Relaxed structures: Pt3Mg on amorphous ZrO2

The learned potential PET-MAD made the oxide and the electrode by melting and quenching. DFT then relaxed the atoms toward forces of 0.1 eV/Å.

A periodic stack of oxide and electrode (Mg18O84Pt53Zr42), relaxed in r2SCAN:
197
Lattice="10.5 0 0 0 10.5 0 0 0 25.8617" pbc="T T T"
Zr 9.318 0.398 0.229
Zr 1.784 2.791 0.248
Zr 1.651 8.329 0.179
O 10.466 9.258 0.319
Zr 7.163 3.084 0.391
Zr 9.45 5.928 0.528
O 3.003 4.365 0.665
O 3.392 6.85 0.972
O 0.43 1.419 1.14
O 0.72 6.746 1.078
O 5.549 9.783 1.109
O 3.094 1.555 1.285
O 6.003 7.202 1.275
O 0.547 4.195 1.43
O 8.31 4.509 1.428
O 5.711 4.456 1.482
O 2.742 9.439 1.473
O 5.723 1.868 1.571
O 8.22 1.758 1.682
O 8.258 9.711 1.744
O 8.705 7.025 2.041
Zr 2.077 5.551 2.131
Zr 4.339 8.211 2.247
Zr 6.771 0.293 2.593
Zr 1.893 0.586 2.701
Zr 9.658 2.975 2.758
Zr 7.016 5.972 2.794
Zr 5.135 3.217 3.122
O 3.595 4.559 3.297
Zr 9.129 8.584 3.313
O 0.408 9.639 3.35
O 2.726 7.308 3.417
O 1.021 2.279 3.496
O 5.262 7.018 3.663
O 5.306 9.633 3.673
O 3.571 1.983 3.841
O 9.299 4.675 3.778
O 6.27 4.565 4.128
O 6.063 1.569 4.234
O 8.91 1.895 4.221
O 1.485 5.139 4.245
O 7.696 7.24 4.318
O 7.811 9.847 4.333
O 2.727 10.113 4.316
O 10.351 7.424 4.625
Zr 2.229 3.302 4.872
Zr 3.85 6.046 4.856
Zr 1.46 8.626 5.024
Zr 6.292 8.504 5.165
Zr 4.338 0.583 5.254
Zr 10.218 5.462 5.348
Zr 7.706 1.434 5.724
O 3.767 4.278 5.944
O 2.731 7.302 6.031
O 0.602 3.374 6.126
O 4.504 9.224 6.11
O 5.451 6.648 6.177
O 2.831 1.698 6.357
O 6.776 3.021 6.397
O 8.627 5.019 6.529
O 0.761 9.843 6.525
Zr 6.628 4.934 6.715
Zr 0.862 1.304 7.159
O 9.275 1.607 7.196
Pt 6.227 10.292 7.285
Pt 1.347 6.542 7.434
Mg 4.1 7.837 7.434
Mg 3.641 3.195 7.692
Mg 9.44 3.614 7.801
Mg 0.328 8.754 8.392
Mg 8.255 0.807 8.771
Pt 7.716 8.517 9.141
Pt 5.508 1.776 9.164
Pt 1.326 3.095 9.209
Pt 5.455 4.501 9.181
Pt 7.804 5.842 9.201
Pt 0.088 5.483 9.331
Pt 2.812 5.385 9.397
Pt 5.285 7.078 9.573
Pt 1.352 0.482 9.666
Pt 2.849 8.757 9.675
Pt 5.488 9.7 9.758
Pt 7.633 3.261 9.926
Pt 9.605 9.995 10.706
Pt 3.698 3.155 10.755
Pt 9.453 7.389 10.773
Pt 9.892 2.162 10.893
Pt 3.728 0.502 11.114
Pt 7.202 0.75 11.256
Pt 1.503 7.038 11.336
Pt 9.276 4.816 11.507
Mg 1.417 4.327 11.606
Mg 6.863 6.441 11.566
Pt 4.187 5.614 11.7
Pt 4.137 8.26 11.903
Pt 1.518 9.579 12.118
Pt 1.738 1.738 12.445
Pt 7.809 8.793 12.386
Pt 5.272 2.312 12.62
Pt 7.935 2.908 12.626
Mg 9.407 0.732 13.147
Pt 5.55 10.175 13.113
Pt 6.045 4.787 13.4
Mg 10.244 8.089 13.496
Pt 3.147 3.845 13.637
Pt 0.175 5.374 13.65
Mg 2.75 6.619 13.682
Pt 5.757 7.567 13.912
Pt 8.19 6.359 13.97
Mg 3.665 1.244 14.413
Pt 3.401 9.119 14.404
Pt 6.897 1.578 14.637
Mg 0.826 2.799 14.592
Pt 0.983 10.46 14.656
Mg 7.424 9.623 14.899
Pt 8.759 3.819 14.983
Pt 5.152 3.472 15.502
Pt 1.442 7.948 15.722
Pt 4.631 6.118 15.829
Pt 9.369 1.201 15.892
Pt 1.98 5.297 15.854
Pt 9.842 6.274 16.126
Pt 9.586 9.077 16.208
Pt 7.355 7.635 16.423
Pt 5.108 9.038 16.389
Mg 7.117 5.12 16.522
Pt 5.106 1.13 16.729
Pt 2.795 2.866 16.673
Mg 2.533 10.434 16.84
Pt 0.112 3.504 16.867
Pt 7.425 2.619 17.122
Pt 5.037 4.07 17.961
Mg 1.413 6.46 18.106
Mg 4.822 7.158 18.181
Mg 7.377 9.751 18.239
O 2.133 0.258 18.753
Zr 1.869 2.355 19.103
O 2.914 7.4 19.198
O 10.32 6.693 19.259
O 7.017 0.872 19.383
O 1.757 4.693 19.517
O 10.435 2.642 19.723
O 8.397 4.312 19.712
O 6.119 6.967 19.698
Zr 8.352 2.253 19.941
O 4.541 4.772 19.894
Zr 2.723 9.322 20.018
O 4.775 9.725 20.017
O 7.963 8.883 20.143
Zr 6.553 5.053 20.245
Zr 10.303 4.877 20.276
O 3.294 2.021 20.516
Zr 5.311 1.222 20.659
Zr 3.073 5.834 20.734
Zr 9.669 7.972 20.66
O 0.753 9.316 20.67
O 6.543 2.938 20.939
Zr 6.083 8.451 21.098
O 8.825 6.294 21.543
O 1.15 6.489 21.58
O 4.189 7.462 21.717
O 8.764 1.357 21.854
O 6.344 10.413 21.927
O 2.888 9.738 22.029
O 0.016 4.116 22.095
O 2.729 4.535 22.241
O 6.231 5.378 22.228
O 1.146 1.559 22.365
O 4.772 2 22.526
O 9.668 8.874 22.591
Zr 0.896 10.096 22.683
Zr 2.857 2.581 22.808
O 7.046 8.128 22.933
Zr 8.109 10.107 22.973
O 8.118 3.812 23.063
Zr 6.043 3.482 23.199
Zr 9.751 2.595 23.316
Zr 1.142 5.456 23.332
Zr 7.914 6.012 23.407
Zr 3.619 8.318 23.509
O 9.924 0.506 24.022
O 4.317 4.146 24.149
O 1.169 3.468 24.263
O 9.866 5.663 24.346
O 2.303 6.861 24.32
O 1.922 9.339 24.281
O 5.066 7.117 24.579
O 4.741 9.664 24.567
O 3.019 1.679 24.668
O 6.023 2.046 24.868
O 6.694 4.73 24.902
O 7.641 10.063 24.935
O 8.89 2.465 25.221
O 8.008 7.066 25.237
Zr 6.436 8.411 25.451
Zr 4.575 0.88 25.748
Zr 4.688 5.395 25.676

A periodic stack of oxide and electrode (Mg18O84Pt53Zr42), relaxed in r2SCAN:
197
Lattice="10.5 0 0 0 10.5 0 0 0 25.9714" pbc="T T T"
Zr 6.668 8.197 0.026
Zr 8.069 1.538 0.228
Zr 4.075 10.223 0.235
Zr 3.784 3.08 0.631
O 7.226 10.199 0.689
O 0.391 4.996 0.819
O 7.388 3.47 0.869
O 6.044 6.363 1.051
Zr 9.899 6.594 1.101
O 1.919 2.325 1.244
O 4.951 8.65 1.214
O 2.309 9.875 1.232
O 9.78 2.447 1.264
O 8.187 7.986 1.514
O 4.684 1.284 1.636
O 2.493 7.137 1.714
O 10.369 10.385 1.757
O 4.089 4.578 1.967
Zr 4.387 6.896 2.221
O 7.771 1.362 2.444
O 8.709 5.396 2.409
Zr 8.443 9.75 2.414
Zr 0.875 1.629 2.756
Zr 8.228 3.385 2.804
Zr 1.716 8.577 2.872
O 10.398 7.461 2.998
Zr 5.796 1.039 3.445
O 3.66 8.435 3.609
O 6.736 9.75 3.608
O 6.165 3.105 3.714
O 10.063 2.828 3.768
O 1.533 10.495 3.846
O 2.537 2.699 4.004
Zr 3.976 4.175 3.968
O 5.293 6.052 3.984
Zr 9.034 6.319 4.192
O 9.328 9.941 4.323
O 2.691 5.566 4.44
O 8.258 4.343 4.731
O 4.268 0.629 4.843
O 7.751 7.531 5.106
O 7.056 1.237 5.286
O 1.524 8.279 5.25
O 10.438 5.677 5.412
Zr 3.677 9.204 5.477
Zr 7.63 9.815 5.625
O 4.544 3.318 5.749
Zr 10.188 3.514 5.718
Zr 5.856 6.822 5.719
Zr 0.465 10.113 5.66
O 0.73 1.646 5.883
O 5.706 8.942 5.945
Zr 2.887 1.957 5.981
Zr 6.703 3.208 5.979
Zr 1.851 6.217 6.097
O 3.839 7.177 6.241
O 1.508 4.05 6.59
O 6.471 5.219 6.716
O 2.467 10.403 6.67
O 9.377 9.81 6.822
O 8.701 3.071 6.946
Pt 6.109 1.442 8.108
Pt 6.383 9.28 8.134
Pt 4.259 7.7 8.381
Pt 3.774 2.497 8.577
Mg 1.554 3.984 8.593
Mg 6.633 5.722 8.613
Mg 9.128 9.202 8.612
Mg 3.185 10.205 8.555
Pt 1.848 6.696 8.741
Mg 8.495 2.495 8.819
Pt 9.671 6.575 8.834
Pt 3.958 5.053 9.175
Pt 7.379 0.187 10.15
Pt 5.988 3.424 10.054
Pt 7.714 7.701 10.219
Pt 10.169 0.438 10.295
Pt 2.084 1.488 10.293
Pt 10.487 3.01 10.522
Pt 8.334 4.948 10.492
Pt 0.475 8.297 10.511
Pt 4.787 0.977 10.577
Pt 5.207 8.444 10.681
Pt 0.587 5.549 10.817
Pt 2.825 9.558 11.106
Pt 5.641 5.83 11.177
Mg 3.122 6.745 11.229
Pt 8.088 2.409 11.523
Mg 3.587 3.629 11.682
Pt 8.718 9.475 12.078
Mg 9.593 6.992 12.528
Mg 0.736 0.474 12.642
Pt 9.709 4.261 12.839
Pt 6.866 7.599 12.778
Pt 3.421 0.947 12.878
Pt 6.071 1.308 12.927
Mg 6.707 4.189 12.93
Pt 1.666 8.129 13.024
Pt 1.734 5.417 13.218
Mg 4.431 8.864 13.253
Pt 4.417 5.551 13.621
Pt 8.724 1.133 13.695
Pt 1.864 2.854 13.831
Pt 9.978 9.405 14.448
Pt 4.494 2.858 14.459
Mg 7.163 9.684 14.489
Pt 8.382 5.958 14.649
Pt 2.146 10.046 14.869
Pt 8.308 3.375 14.977
Pt 0.418 6.988 15.122
Pt 3.165 7.426 15.174
Pt 5.904 7.42 15.255
Mg 0.206 1.517 15.374
Pt 0.231 4.33 15.402
Pt 6.555 1.583 15.662
Pt 6.098 4.679 15.664
Pt 4.71 10.06 15.713
Pt 2.913 4.599 15.832
Pt 8.4 7.963 16.221
Pt 2.86 1.681 16.357
Pt 8.543 0.062 16.963
Pt 0.27 8.993 16.981
Pt 4.532 6.378 17.303
Mg 8.879 2.699 17.439
Pt 1.903 6.865 17.373
Mg 4.651 3.349 17.472
Mg 9.801 5.976 17.483
Mg 2.874 9.671 17.572
Pt 0.976 3.55 17.724
Mg 6.244 8.555 17.682
Pt 0.664 0.918 17.786
Pt 5.747 0.72 17.957
O 8.372 2.554 19.346
O 1.916 6.166 19.319
O 4.972 3.567 19.392
O 9.449 6.052 19.394
O 3.554 9.29 19.373
O 7.265 8.659 19.491
Zr 7.912 0.102 19.596
O 1.666 3.304 19.728
Zr 3.545 7.262 19.814
O 9.902 0.369 20.082
O 6.1 1.028 20.112
Zr 10.371 2.517 20.307
Zr 6.715 3.309 20.359
Zr 8.103 7.096 20.517
Zr 4.285 0.145 20.723
Zr 3.383 3.765 20.848
Zr 0.523 6.184 20.786
O 9.885 8.117 20.82
O 7.215 5.198 20.911
O 4.47 5.877 20.913
O 3.187 1.728 20.993
O 10.159 4.271 21.236
O 1.934 7.875 21.236
Zr 0.566 9.679 21.277
O 2.042 5.107 21.723
O 4.618 8.788 21.826
O 8.399 2.542 21.974
O 5.423 3.521 21.963
O 7.845 10.363 21.982
O 0.459 1.427 22.131
O 6.802 7.543 22.057
O 2.44 10.127 22.059
O 9.271 6.33 22.463
Zr 5.795 5.888 22.602
O 4.964 0.714 22.691
O 3.171 3.256 23.005
Zr 9.063 4.248 22.984
Zr 6.323 9.42 22.985
Zr 2.916 8.281 23.113
Zr 9.103 0.97 23.248
O 10.346 9.526 23.172
Zr 2.529 1.318 23.255
O 3.863 6.474 23.432
O 7.085 4.46 23.642
Zr 5.512 2.466 23.719
Zr 2.25 5.179 23.729
O 1.305 7.092 23.677
O 0.35 4.511 23.979
Zr 9.615 7.662 23.982
O 7.072 1.359 24.325
O 7.876 8.698 24.266
O 6.141 6.684 24.515
O 9.209 2.777 24.564
O 2.582 9.681 24.641
O 5.292 9.338 24.742
O 1.206 1.449 24.761
O 3.993 1.529 24.995
O 9.406 0.334 25.216
O 5.203 3.819 25.273
O 2.488 4.07 25.431
O 8.696 6.214 25.372
Zr 0.491 3.303 25.749
Zr 6.833 5.086 25.667
O 0.049 8.175 25.799
Zr 0.744 10.107 25.766

A periodic stack of oxide and electrode (Mg18O84Pt53Zr42), relaxed in r2SCAN:
197
Lattice="10.5 0 0 0 10.5 0 0 0 25.8158" pbc="T T T"
Zr 3.887 9.099 0.15
O 4.893 0.293 0.151
Zr 8.42 9.844 0.245
O 4.141 3.681 0.256
Zr 1.933 6.051 0.307
Zr 8.142 3.129 0.467
O 0.853 1.32 0.566
O 5.21 7.547 0.838
O 6.267 2.298 0.873
Zr 2.309 2.721 0.95
O 8.752 1.246 1.177
O 2.67 7.724 1.207
O 6.783 4.965 1.285
O 8.14 7.449 1.302
O 6.845 9.729 1.553
O 1.94 4.527 1.767
O 0.28 6.497 1.868
Zr 5.139 3.915 2.034
O 3.89 1.817 2.074
Zr 8.872 5.794 2.242
O 9.534 9.489 2.181
Zr 5.736 0.783 2.3
O 9.163 3.681 2.276
Zr 10.371 0.957 2.421
O 4.146 5.645 2.492
O 4.168 9.694 2.512
O 1.563 2.09 2.876
Zr 4.343 7.561 2.906
O 1.298 9.971 3.058
Zr 0.599 8.039 3.17
Zr 7.752 8.763 3.152
O 6.285 2.699 3.255
O 6.382 7.293 3.32
Zr 2.865 0.654 3.648
Zr 2.353 4.926 3.787
O 2.385 7.076 3.754
O 9.234 7.383 3.774
O 7.05 0.093 3.868
O 3.907 3.696 3.947
O 7.816 5.106 4.081
O 9.787 1.592 4.28
Zr 9.063 3.49 4.443
O 0.314 4.584 4.451
O 4.616 1.089 4.635
Zr 5.491 2.956 5.146
O 4.614 7.28 5.05
Zr 6.62 6.46 5.259
O 3.083 9.577 5.31
O 0.689 7.963 5.358
O 7.522 8.567 5.371
O 1.895 1.315 5.61
O 7.394 2.26 5.719
O 2.51 5.363 5.84
Zr 7.309 0.191 5.86
O 5.625 4.837 5.93
Zr 2.782 7.659 5.898
O 9.358 10.255 6.121
Zr 9.396 8.094 6.301
Zr 0.141 1.318 6.447
O 9.806 3.239 6.456
Mg 0.687 4.781 6.522
O 8.307 6.336 6.484
Zr 3.682 0.607 6.648
O 4.211 2.594 6.727
O 5.595 10.364 6.826
Mg 3.949 4.568 7.088
Mg 8.559 3.578 8.021
Pt 7.427 7.107 8.311
Pt 2.611 8.695 8.415
Pt 2.255 6.138 8.533
Pt 4.748 7.006 8.479
Mg 5.72 9.511 8.549
Pt 10.497 7.535 8.735
Pt 8.505 9.49 8.807
Pt 0.871 2.292 9.004
Pt 6.207 4.735 8.999
Pt 0.535 10.205 8.958
Pt 7.566 1.385 9.191
Pt 5.171 2.22 9.317
Pt 0.16 4.818 9.306
Pt 3.121 0.582 9.354
Pt 3.521 4.251 9.896
Mg 8.244 5.772 10.313
Pt 6.982 8.324 10.624
Pt 4.241 8.83 10.698
Pt 9.153 3.072 10.774
Mg 4.897 6.243 10.992
Pt 9.166 0.426 11.063
Pt 1.957 6.175 11.191
Mg 1.649 8.807 11.248
Mg 6.319 3.448 11.348
Pt 9.564 8.085 11.277
Mg 5.828 0.331 11.408
Pt 1.284 0.948 11.422
Mg 1.41 3.526 11.428
Pt 3.758 2.127 11.585
Pt 10.094 5.311 12.011
Pt 3.416 10.258 12.84
Pt 3.546 4.472 12.867
Pt 7.873 9.515 12.932
Pt 5.72 7.998 12.952
Pt 7.337 1.673 13.104
Pt 8.213 4.146 13.208
Pt 3.273 7.203 13.232
Pt 0.01 9.943 13.156
Pt 5.97 5.408 13.27
Mg 9.974 2.068 13.446
Pt 0.616 7.264 13.414
Mg 8.44 6.907 13.487
Pt 2.123 2.163 13.832
Mg 4.936 2.556 14.106
Mg 1.36 4.824 14.266
Pt 5.731 10.369 14.287
Pt 1.909 9.14 14.891
Mg 4.254 5.534 15.391
Pt 7.203 8.222 15.388
Pt 4.377 8.263 15.419
Pt 8.185 0.272 15.53
Pt 9.827 8.623 15.501
Pt 0.397 0.643 15.568
Pt 8.08 2.901 15.569
Pt 7.496 5.523 15.607
Pt 3.559 0.539 15.662
Pt 0.287 3.162 15.923
Pt 10.112 6.019 15.934
Pt 2.074 6.888 16.006
Pt 3.224 3.062 16.237
Pt 5.944 1.573 16.481
Pt 5.685 4.132 17.007
Pt 5.968 6.84 17.333
Pt 5.551 9.605 17.33
Pt 1.605 4.782 17.427
Mg 8.905 4.336 17.584
Mg 8.132 9.302 17.844
Mg 2.982 7.138 18.435
Zr 6.634 1.759 18.954
O 8.006 3.325 19.012
O 8.227 0.48 19.051
O 2.944 5.185 19.218
O 4.871 7.116 19.174
Zr 4.965 5.039 19.598
O 7.9 8.525 19.788
O 5.164 3.023 19.907
O 1.699 7.465 19.904
Zr 5.692 8.848 20.037
O 0.61 0.066 20.064
O 0.408 3.529 20.119
O 5.634 0.407 20.266
O 9.659 5.741 20.319
Zr 1.23 5.454 20.457
Zr 8.871 3.791 20.729
Zr 9.19 10.27 20.679
O 7.071 5.349 20.886
O 2.919 0.606 21.101
Zr 1.183 1.851 21.146
Zr 1.948 9.173 21.075
O 3.986 8.601 21.192
Zr 8.343 7.077 21.281
O 9.489 1.82 21.434
O 2.81 3.144 21.42
Zr 4.517 1.8 21.481
O 9.954 8.443 21.453
O 6.942 2.648 21.709
O 4.553 5.535 21.663
O 6.503 8.132 21.915
O 7.995 10.438 22.325
O 1.117 5.06 22.45
O 0.862 10.182 22.641
O 8.627 4.204 22.734
Zr 6.278 4.497 22.706
O 2.012 7.798 22.658
Zr 4.005 7.123 22.881
O 1.074 2.321 23.095
O 9.182 6.757 23.14
O 5.224 0.778 23.169
Zr 8.167 1.914 23.21
O 4.597 3.297 23.167
Zr 2.566 3.849 23.443
Zr 6.434 9.602 23.444
Zr 0.16 8.235 23.51
O 6.106 6.025 23.951
Zr 10 4.93 24.139
O 4.72 8.538 24.121
O 3.162 5.875 24.304
O 6.838 3.195 24.375
Zr 1.195 0.69 24.454
O 7.418 0.596 24.699
O 9.395 2.72 24.691
O 2.906 1.964 24.776
O 7.409 8.477 24.824
O 10.06 9.704 24.838
Zr 5.099 2.049 24.94
O 0.522 6.733 24.885
O 2.295 9.627 24.933
O 1.275 4.175 25.119
O 8.857 5.144 25.779
Zr 6.735 6.691 25.789

A periodic stack of oxide and electrode (Mg18O84Pt53Zr42), relaxed in r2SCAN:
197
Lattice="10.5 0 0 0 10.5 0 0 0 26.2307" pbc="T T T"
O 4.253 2.229 0.079
Zr 6.665 5.518 0.261
Zr 3.36 7.263 0.345
Zr 8.804 8.782 0.479
O 2.302 0.253 0.564
Zr 9.526 3.861 0.621
O 4.613 8.941 0.557
O 8.251 2.127 0.808
O 0.844 2.562 0.782
O 7.214 7.584 1.084
O 1.63 8.016 1.076
Zr 6.152 2.064 1.256
O 5.702 4.017 1.301
O 4.962 6.337 1.28
O 10.272 10.265 1.273
O 0.441 4.993 1.38
O 2.916 3.915 1.728
O 9.675 7.652 1.859
O 7.66 10.024 1.908
O 8.049 5.023 1.991
O 4.99 0.672 2.138
Zr 5.799 9.196 2.271
Zr 1.688 9.655 2.259
Zr 0.813 6.537 2.54
Zr 9.096 0.989 2.579
Zr 4.335 4.978 2.67
O 2.906 6.582 2.702
Zr 1.451 2.959 2.83
O 9.668 2.998 2.849
Zr 8.086 6.945 3.055
O 7.236 1.906 3.23
O 0.897 0.891 3.303
O 3.568 9.345 3.285
O 6.146 7.666 3.559
O 3.232 2.433 3.793
O 5.728 3.934 3.816
Zr 7.845 3.869 3.783
O 1.192 8.377 3.8
O 9.897 6.249 3.936
O 1.309 4.508 4.048
Zr 4.086 0.705 4.289
O 6.056 10.14 4.338
O 8.469 8.309 4.514
O 9.088 0.655 4.579
O 3.924 5.524 4.707
O 7.567 5.611 4.707
Zr 3.096 7.461 4.69
Zr 7.184 1.115 5.348
Zr 0.534 0.511 5.423
O 2.587 0.379 5.569
O 5.235 1.8 5.644
Zr 4.715 3.844 5.63
Zr 6.591 8.394 5.576
O 7.808 3.119 5.727
Zr 9.926 7.329 5.689
O 1.563 6.62 5.814
O 4.612 8.114 5.798
Zr 1.235 4.506 6.022
O 0.676 2.383 6.108
O 10.441 9.201 6.236
O 9.877 5.253 6.486
O 2.976 3.587 6.617
O 7.326 10.084 6.637
O 7.952 7.16 6.727
O 5.79 4.814 6.945
Zr 7.856 5.094 6.903
Mg 2.379 1.791 7.334
Pt 0.932 9.743 7.934
Mg 8.057 9.834 8.428
Pt 3.691 10.021 8.674
Mg 5.144 5.154 8.779
Pt 6.394 7.592 9.264
Pt 3.725 7.589 9.377
Pt 10.434 5.21 9.519
Pt 2.604 5.277 9.54
Pt 8.982 7.454 9.469
Pt 7.73 5.107 9.566
Pt 1.107 7.598 9.742
Pt 9.305 2.819 9.826
Pt 5.932 10.353 9.83
Pt 1.788 0.519 9.912
Pt 6.628 2.696 9.866
Pt 1.412 2.999 9.902
Pt 4.023 2.855 10
Pt 9.929 9.773 10.225
Pt 8.016 0.831 11.201
Pt 5.148 6.84 11.416
Mg 7.275 8.645 11.54
Mg 4.167 9.359 11.602
Mg 5.537 4.169 11.83
Mg 9.802 6.841 11.789
Pt 5.415 1.401 11.939
Pt 0.143 1.42 11.956
Mg 0.194 4.054 11.953
Pt 2.83 4.218 11.984
Pt 2.448 6.988 12.02
Pt 1.534 9.463 12.02
Pt 8.126 3.478 12.086
Mg 2.785 1.442 12.238
Pt 9.33 9.702 12.878
Pt 7.066 5.989 12.964
Pt 4.256 5.853 13.754
Pt 0.515 7.823 13.846
Pt 5.689 8.235 13.781
Pt 6.957 0.07 13.871
Pt 4.318 2.964 13.914
Pt 9.354 5.103 13.895
Pt 1.502 5.284 13.984
Pt 4.266 0.206 14.093
Pt 1.488 2.682 14.128
Mg 9.192 1.808 14.289
Pt 1.35 10.487 14.448
Pt 7.143 3.625 14.467
Mg 8.316 7.757 14.484
Mg 3.136 8.307 14.579
Pt 9.28 9.898 15.584
Pt 5.826 1.835 15.914
Pt 5.094 4.474 15.904
Pt 7.556 5.813 16.135
Pt 10.38 6.153 16.071
Pt 2.693 6.064 16.216
Pt 9.246 3.685 16.289
Pt 5.17 7.094 16.27
Pt 1.123 8.4 16.346
Pt 5.366 9.745 16.298
Pt 0.626 1.753 16.438
Mg 3.311 2.424 16.379
Pt 2.816 10.415 16.976
Pt 7.516 8.29 17.154
Pt 7.523 0.432 17.385
Mg 1.067 4.282 17.442
Mg 6.978 3.603 17.804
Mg 0.017 10.056 17.907
Mg 3.152 7.886 18.002
Pt 4.472 5.041 18.237
Pt 9.42 1.943 18.351
Mg 8.8 6.279 18.382
O 1.022 4.09 19.401
O 7.783 4.754 19.444
O 4.463 8.722 19.35
Zr 6.5 9.196 19.472
Zr 3.529 0.216 19.6
O 2.118 7.401 19.663
O 10.289 9.353 19.652
O 9.913 6.168 20.012
O 5.495 0.472 20.18
O 3.177 2.064 20.152
O 4.124 5.573 20.2
Zr 2.779 3.934 20.283
Zr 9.641 4.017 20.323
O 8.284 2.286 20.48
Zr 6.183 5.306 20.592
Zr 0.436 7.779 20.729
O 7.801 10.103 20.749
Zr 9.702 0.526 20.819
O 6.183 7.409 20.831
Zr 3.75 7.551 20.933
O 2.684 9.711 21.097
O 0.263 2.238 21.445
Zr 6.799 1.432 21.478
O 5.8 3.538 21.454
O 0.222 9.694 22.063
O 2.09 4.306 22.162
O 2.008 7.327 22.248
O 9.476 4.353 22.328
O 9.647 7.426 22.49
O 4.473 5.952 22.558
O 4.459 8.584 22.555
O 7.151 5.619 22.704
O 8.541 0.82 22.838
Zr 6.025 7.45 23.138
Zr 0.57 3.24 23.155
Zr 2.424 9.312 23.168
O 6.28 2.021 23.341
Zr 5.708 4.119 23.54
Zr 9.316 9.28 23.54
O 7.324 8.812 23.568
Zr 2.695 5.83 23.688
Zr 9.268 5.938 23.75
O 3.601 0.119 24.062
O 0.644 5.174 24.117
O 3.831 4.009 24.201
O 0.854 9.87 24.455
O 1.699 2.235 24.567
O 2.97 7.752 24.613
Zr 7.768 1.656 24.728
O 5.8 6.248 24.847
O 9.673 2.631 24.872
O 9.351 7.791 25.038
O 6.788 3.603 25.204
O 8.982 10.483 25.328
Zr 0.487 0.862 25.72
O 8.651 5.295 25.656
O 2.734 5.503 25.796
Zr 4.188 0.254 25.877
O 6.279 0.74 25.873
Zr 2.752 3.433 25.939
